Relaxed structures from a DFT study of Y on Zr's site next to interstitial H in HfZrO4 (Pc); polar orthorhombic phase, Hf and Zr in alternate (001) planes

They can include metastable forms, forms that only their symmetry keeps from distorting, and reference structures, such as a clean host or a free molecule. Many lattices were held, and may come from another functional. Learned potentials proposed many of the starting structures, and made any amorphous part.

A supercell with the defect (1 H, 24 Hf, 96 O, 1 Y and 23 Zr atoms), relaxed in r2SCAN:
145
Lattice="-5.2731 -10.1022 5.0861 -5.25 5.0511 -10.1482 5.2808 -5.0511 -10.1641" pbc="T T T"
Zr -0.122 -1.191 -17.758
O -1.386 -4.856 -16.476
O -1.383 0.193 -16.483
O -0.699 -2.192 -15.943
Hf -2.433 -6.216 -15.226
Hf 0.196 -3.884 -15.24
Hf -2.43 -1.167 -15.223
O -3.821 -5.235 -13.962
O -1.189 -4.853 -13.969
O -3.79 -0.182 -13.956
O -1.172 0.19 -13.965
O -4.55 -7.931 -13.412
O -1.945 -7.196 -13.404
O -4.553 -2.884 -13.417
O 0.717 -2.881 -13.426
O -1.917 -2.167 -13.415
Zr -2.77 -8.915 -12.688
Zr -5.397 -6.228 -12.686
Zr -0.133 -6.234 -12.716
Zr -2.763 -3.869 -12.689
Zr 2.503 -3.865 -12.719
Zr -0.132 -1.184 -12.692
Zr -2.76 1.187 -12.69
O -4.03 -10.29 -11.397
O -1.415 -9.924 -11.396
O 1.291 -5.29 -11.404
O -4.012 -5.245 -11.41
O -1.37 -4.866 -11.409
O 3.923 -4.808 -11.421
O -4.004 -0.198 -11.407
O -1.386 0.187 -11.408
O -3.326 -7.909 -10.856
O -0.645 -7.263 -10.871
O -5.971 -7.246 -10.864
O -3.338 -2.861 -10.871
O 1.934 -2.877 -10.869
O -5.975 -2.213 -10.859
O -0.704 -2.203 -10.867
O -3.349 2.2 -10.869
Hf -2.423 -6.227 -10.157
Hf 0.199 -3.885 -10.158
Hf -2.437 -1.178 -10.156
Hf -5.051 1.165 -10.152
Hf -2.455 -11.293 -10.148
Hf 0.118 -8.985 -10.114
Hf -5.071 -8.925 -10.146
Hf 2.885 -6.075 -10.121
Hf -5.064 -3.885 -10.149
O -3.823 -10.29 -8.879
O -1.204 -9.935 -8.87
O -3.809 -5.243 -8.903
O 1.45 -5.221 -8.873
O -6.453 -4.861 -8.879
O -1.179 -4.873 -8.893
O 4.081 -4.833 -8.891
O -3.827 -0.188 -8.893
O -6.469 0.221 -8.859
O -1.2 0.185 -8.894
O -1.926 -7.234 -8.359
O 0.703 -2.88 -8.352
O -1.932 -12.258 -8.321
O 0.676 -7.958 -8.303
O -4.561 -7.936 -8.335
O -7.194 -7.218 -8.342
O 3.332 -7.19 -8.335
O -4.559 -2.881 -8.34
O -7.192 -2.166 -8.34
O -1.93 -2.167 -8.348
O -4.558 2.171 -8.337
Zr -0.133 -11.299 -7.595
Zr -2.782 -8.921 -7.6
Zr 2.485 -8.899 -7.592
Zr -5.404 -6.238 -7.609
Zr -0.143 -6.243 -7.605
Zr -8.035 -3.871 -7.606
Zr -2.771 -3.869 -7.614
Zr 2.486 -3.84 -7.589
Zr -5.415 -1.18 -7.608
Zr -0.143 -1.182 -7.62
Zr -2.774 1.182 -7.615
O -4.03 -5.231 -6.367
O -4.034 -10.3 -6.321
O 1.236 -10.287 -6.324
O -1.404 -9.916 -6.326
O -9.278 -5.237 -6.313
O 1.23 -5.241 -6.324
O -6.663 -4.865 -6.324
O -1.405 -4.87 -6.343
O -4.037 -0.186 -6.338
O -1.392 0.19 -6.341
O -0.704 -12.279 -5.769
O -3.362 -7.916 -5.788
O 1.915 -7.902 -5.776
O -0.73 -7.264 -5.805
O -5.988 -7.248 -5.786
O -3.342 -2.869 -5.77
O 1.92 -2.854 -5.788
O -8.612 -2.846 -5.786
O -5.997 -2.194 -5.801
O -0.713 -2.205 -5.815
O -3.355 2.191 -5.791
Hf 0.216 -13.963 -5.082
Hf -2.453 -11.279 -5.074
Hf -5.091 -8.931 -5.064
Hf 0.176 -8.932 -5.077
Hf -7.718 -6.219 -5.064
Hf -2.456 -6.238 -5.087
Hf -5.097 -3.888 -5.086
Hf 0.184 -3.883 -5.079
Hf -2.437 -1.169 -5.079
O -3.927 -5.343 -3.882
O -1.144 -4.94 -3.859
O -3.833 -10.296 -3.81
O -1.202 -9.911 -3.809
O -9.108 -5.241 -3.793
O -6.497 -4.841 -3.796
O -3.838 -0.17 -3.82
O -1.195 0.256 -3.82
O -1.939 -12.261 -3.256
O -7.204 -7.218 -3.26
O -1.95 -7.221 -3.256
O 0.691 -2.891 -3.263
O -4.625 -2.847 -3.314
O -1.888 -2.05 -3.303
O -4.592 -7.968 -3.232
Y -2.762 -3.898 -2.641
Zr -0.154 -1.173 -2.555
Zr -2.787 -8.922 -2.535
Zr -5.415 -6.23 -2.536
Zr -0.139 -6.248 -2.524
O -1.399 -9.914 -1.252
O -4.033 -10.3 -1.249
O -4.078 -5.238 -1.215
O -1.371 -4.872 -1.189
O -3.354 -7.911 -0.71
O -6.002 -7.249 -0.693
O -0.759 -2.19 -0.7
O -3.282 -2.891 -0.509
H -2.527 -3.462 -0.272
Hf -2.452 -11.268 0.002
Hf -5.088 -8.922 -0.005
Hf -2.458 -6.242 0.01
O -3.84 -10.29 1.271
O -3.834 -5.232 1.286
O -4.564 -7.928 1.818
